Relaxed crystal structures

SnWO4 (Cmmm), relaxed in r2SCAN+U:
{"group": "Cmmm", "cell": {"a": 6.733, "b": 6.663, "c": 3.192}, "sites": [["Sn", "2a", 0, 0, 0], ["W", "2c", 0.5, 0, 0.5], ["O", "4g", 0.3037, 0, 0], ["O", "4j", 0, 0.1992, 0.5]]}

TaWO4 (Cmmm), relaxed in r2SCAN+U:
{"group": "Cmmm", "cell": {"a": 6.777, "b": 6.823, "c": 3.116}, "sites": [["Ta", "2a", 0, 0, 0], ["W", "2c", 0.5, 0, 0.5], ["O", "4g", 0.2888, 0, 0], ["O", "4j", 0, 0.1869, 0.5]]}

Zn2W3O8 (P63mc), relaxed in r2SCAN+U:
{"group": "P6_3mc", "cell": {"a": 5.791, "c": 9.954}, "sites": [["Zn", "2b", "1/3", "2/3", 0.95], ["Zn", "2b", "1/3", "2/3", 0.5205], ["W", "6c", 0.1457, 0.8543, 0.2523], ["O", "2a", 0, 0, 0.3969], ["O", "2b", "1/3", "2/3", 0.1465], ["O", "6c", 0.4882, 0.5118, 0.3668], ["O", "6c", 0.1672, 0.8328, 0.6349]]}

Mg2W3O8 (P63mc), relaxed in r2SCAN+U:
{"group": "P6_3mc", "cell": {"a": 5.782, "c": 9.948}, "sites": [["Mg", "2b", "1/3", "2/3", 0.95], ["Mg", "2b", "1/3", "2/3", 0.5176], ["W", "6c", 0.1459, 0.8541, 0.2542], ["O", "2a", 0, 0, 0.3993], ["O", "2b", "1/3", "2/3", 0.1482], ["O", "6c", 0.4872, 0.5128, 0.3702], ["O", "6c", 0.1682, 0.8318, 0.6367]]}

Zn2W3O8 (R3m), relaxed in r2SCAN+U:
{"group": "R3m", "cell": {"a": 5.804, "c": 15.403}, "sites": [["Zn", "3a", 0, 0, 0.466], ["Zn", "3a", 0, 0, 0.8239], ["W", "9b", 0.8553, 0.1447, -0.003], ["O", "3a", 0, 0, 0.0912], ["O", "3a", 0, 0, 0.5941], ["O", "9b", 0.5085, 0.4915, 0.0701], ["O", "9b", 0.1582, 0.8418, 0.9165]]}

Mg2W3O8 (R3m), relaxed in r2SCAN+U:
{"group": "R3m", "cell": {"a": 5.794, "c": 15.405}, "sites": [["Mg", "3a", 0, 0, 0.466], ["Mg", "3a", 0, 0, 0.8262], ["W", "9b", 0.8549, 0.1451, -0.0008], ["O", "3a", 0, 0, 0.0938], ["O", "3a", 0, 0, 0.5964], ["O", "9b", 0.5101, 0.4899, 0.073], ["O", "9b", 0.1559, 0.8441, 0.9175]]}

Mn2W3O8 (P63mc), relaxed in r2SCAN+U:
{"group": "P6_3mc", "cell": {"a": 5.815, "c": 10.365}, "sites": [["Mn", "2b", "1/3", "2/3", 0.95], ["Mn", "2b", "1/3", "2/3", 0.5133], ["W", "6c", 0.1455, 0.8545, 0.2483], ["O", "2a", 0, 0, 0.3883], ["O", "2b", "1/3", "2/3", 0.1474], ["O", "6c", 0.4875, 0.5125, 0.3567], ["O", "6c", 0.1648, 0.8352, 0.6339]]}

GeW2O6 (P42/mnm), relaxed in r2SCAN+U:
{"group": "P4_2/mnm", "cell": {"a": 4.649, "c": 9.007}, "sites": [["Ge", "2a", 0, 0, 0], ["W", "4e", 0, 0, 0.3405], ["O", "4f", 0.2809, 0.2809, 0], ["O", "8j", 0.306, 0.306, 0.3398]]}

NiW2O6 (P42/mnm), relaxed in r2SCAN+U:
{"group": "P4_2/mnm", "cell": {"a": 4.578, "c": 9.496}, "sites": [["Ni", "2a", 0, 0, 0], ["W", "4e", 0, 0, 0.3375], ["O", "4f", 0.3085, 0.3085, 0], ["O", "8j", 0.2928, 0.2928, 0.3258]]}

SnW2O6 (P42/mnm), relaxed in r2SCAN+U:
{"group": "P4_2/mnm", "cell": {"a": 4.704, "c": 9.646}, "sites": [["Sn", "2a", 0, 0, 0], ["W", "4e", 0, 0, 0.3338], ["O", "4f", 0.3054, 0.3054, 0], ["O", "8j", 0.3014, 0.3014, 0.3322]]}

GeW2O6 (Pbcn), relaxed in r2SCAN+U:
{"group": "Pbcn", "cell": {"a": 13.883, "b": 5.517, "c": 5.038}, "sites": [["Ge", "4c", 0, 0.1389, 0.25], ["W", "8d", 0.1612, 0.3572, 0.7566], ["O", "8d", 0.0818, 0.3662, 0.4005], ["O", "8d", 0.0716, 0.1139, 0.9259], ["O", "8d", 0.2556, 0.1274, 0.6]]}

GeW2O6 (C2/c), relaxed in r2SCAN+U:
{"group": "C2/c", "cell": {"a": 16.729, "b": 4.937, "c": 5.379, "beta": 90.1}, "sites": [["Ge", "4e", 0, 0.1897, 0.25], ["W", "8f", 0.3318, 0.2571, 0.3337], ["O", "8f", 0.4321, 0.4227, 0.4059], ["O", "8f", 0.3562, 0.0483, 0.0707], ["O", "8f", 0.2145, 0.079, 0.3525]]}

GeW2O6 (P21/c), relaxed in r2SCAN+U:
{"group": "P2_1/c", "cell": {"a": 9.389, "b": 4.595, "c": 5.535, "beta": 124.77}, "sites": [["Ge", "2a", 0, 0, 0], ["W", "4e", 0.3243, 0.0048, -0.0036], ["O", "4e", 0.0909, 0.2929, 0.3102], ["O", "4e", 0.4367, 0.3058, 0.3044], ["O", "4e", 0.7822, 0.3177, 0.3013]]}

Zn2W3O8 (P213), relaxed in r2SCAN+U:
{"group": "P2_13", "cell": {"a": 8.486}, "sites": [["Zn", "4a", 1.0154, 1.0154, 1.0154], ["Zn", "4a", 0.221, 0.221, 0.221], ["W", "12b", 0.3804, 0.5925, 0.3746], ["O", "4a", 0.3514, 0.3514, 0.3514], ["O", "4a", 0.8751, 0.8751, 0.8751], ["O", "12b", 0.6006, 0.3693, 0.6162], ["O", "12b", 0.6456, 0.8964, 0.6612]]}

Zn2W3O8 (R-3m), relaxed in r2SCAN+U:
{"group": "R-3m", "cell": {"a": 5.785, "c": 30.357}, "sites": [["Zn", "3a", 0, 0, 0], ["Zn", "3b", 0, 0, 0.5], ["Zn", "6c", 0, 0, 0.1412], ["W", "18h", 0.5194, 0.4806, 0.0789], ["O", "6c", 0, 0, 0.2053], ["O", "6c", 0, 0, 0.3814], ["O", "18h", 0.1805, 0.8195, 0.1188], ["O", "18h", 0.8352, 0.1648, 0.0414]]}
